Relaxed crystal structures

Y4InTe3 (Cmmm), relaxed in r2SCAN+rVV10:
{"group": "Cmmm", "cell": {"a": 8.812, "b": 12.36, "c": 4.33}, "sites": [["Y", "4g", 0.2608, 0, 0], ["Y", "4j", 0, 0.2584, 0.5], ["In", "2c", 0.5, 0, 0.5], ["Te", "2d", 0, 0, 0.5], ["Te", "4e", 0.25, 0.25, 0]]}

Y4Te3I (Cmmm), relaxed in r2SCAN+rVV10:
{"group": "Cmmm", "cell": {"a": 8.601, "b": 12.394, "c": 4.463}, "sites": [["Y", "4g", 0.2174, 0, 0], ["Y", "4j", 0, 0.2342, 0.5], ["I", "2c", 0.5, 0, 0.5], ["Te", "2d", 0, 0, 0.5], ["Te", "4e", 0.25, 0.25, 0]]}

Y4BrCl3 (P3m1), relaxed in r2SCAN+rVV10:
{"group": "P3m1", "cell": {"a": 3.721, "c": 18.806}, "sites": [["Cl", "1a", 0, 0, 0], ["Y", "1b", "1/3", "2/3", 0.0922], ["Y", "1c", "2/3", "1/3", 0.2405], ["Cl", "1a", 0, 0, 0.3326], ["Cl", "1b", "1/3", "2/3", 0.4909], ["Y", "1c", "2/3", "1/3", 0.5831], ["Y", "1a", 0, 0, 0.7314], ["Br", "1b", "1/3", "2/3", 0.8339]]}

Y4Te3Se (P-3m1), relaxed in r2SCAN+rVV10:
{"group": "P-3m1", "cell": {"a": 4.2, "c": 14.481}, "sites": [["Se", "1a", 0, 0, 0], ["Y", "2d", "1/3", "2/3", 0.1038], ["Te", "2d", "1/3", "2/3", 0.7587], ["Y", "2d", "1/3", "2/3", 0.3769], ["Te", "1b", 0, 0, 0.5]]}

Y4Sc3Mg (P-6m2), relaxed in PBEsol:
{"group": "P-6m2", "cell": {"a": 6.843, "c": 5.387}, "sites": [["Y", "1a", 0, 0, 0], ["Y", "3j", 0.5014, 0.4986, 0], ["Mg", "1d", "1/3", "2/3", 0.5], ["Sc", "3k", 0.8364, 0.1636, 0.5]]}

Y4MgAg3 (Im-3m), relaxed in r2SCAN+rVV10:
{"group": "Im-3m", "cell": {"a": 7.297}, "sites": [["Y", "8c", 0.25, 0.25, 0.25], ["Mg", "2a", 0, 0, 0], ["Ag", "6b", 0, 0.5, 0.5]]}

Y4MgAg3 (Im-3m), relaxed in PBEsol:
{"group": "Im-3m", "cell": {"a": 7.237}, "sites": [["Y", "8c", 0.25, 0.25, 0.25], ["Mg", "2a", 0, 0, 0], ["Ag", "6b", 0, 0.5, 0.5]]}

LiY4Mg3 (Pmmm), relaxed in r2SCAN+rVV10:
{"group": "Pmmm", "cell": {"a": 3.781, "b": 5.382, "c": 10.719}, "sites": [["Y", "1a", 0, 0, 0], ["Y", "1c", 0, 0, 0.5], ["Y", "2r", 0, 0.5, 0.2468], ["Li", "1f", 0.5, 0.5, 0], ["Mg", "1h", 0.5, 0.5, 0.5], ["Mg", "2s", 0.5, 0, 0.2521]]}

Y4N3Br (P3m1), relaxed in r2SCAN+rVV10:
{"group": "P3m1", "cell": {"a": 3.508, "c": 12.687}, "sites": [["N", "1a", 0, 0, 0], ["Y", "1b", "1/3", "2/3", 0.1093], ["N", "1c", "2/3", "1/3", 0.2272], ["Y", "1a", 0, 0, 0.3195], ["Br", "1b", "1/3", "2/3", 0.4933], ["Y", "1a", 0, 0, 0.6791], ["N", "1b", "1/3", "2/3", 0.7764], ["Y", "1c", "2/3", "1/3", 0.8944]]}

Y4N3Br (R-3m), relaxed in r2SCAN+rVV10:
{"group": "R-3m", "cell": {"a": 3.52, "c": 37.995}, "sites": [["N", "3a", 0, 0, 0], ["Y", "6c", 0, 0, 0.1055], ["N", "6c", 0, 0, 0.2576], ["Y", "6c", 0, 0, 0.369], ["Br", "3b", 0, 0, 0.5]]}
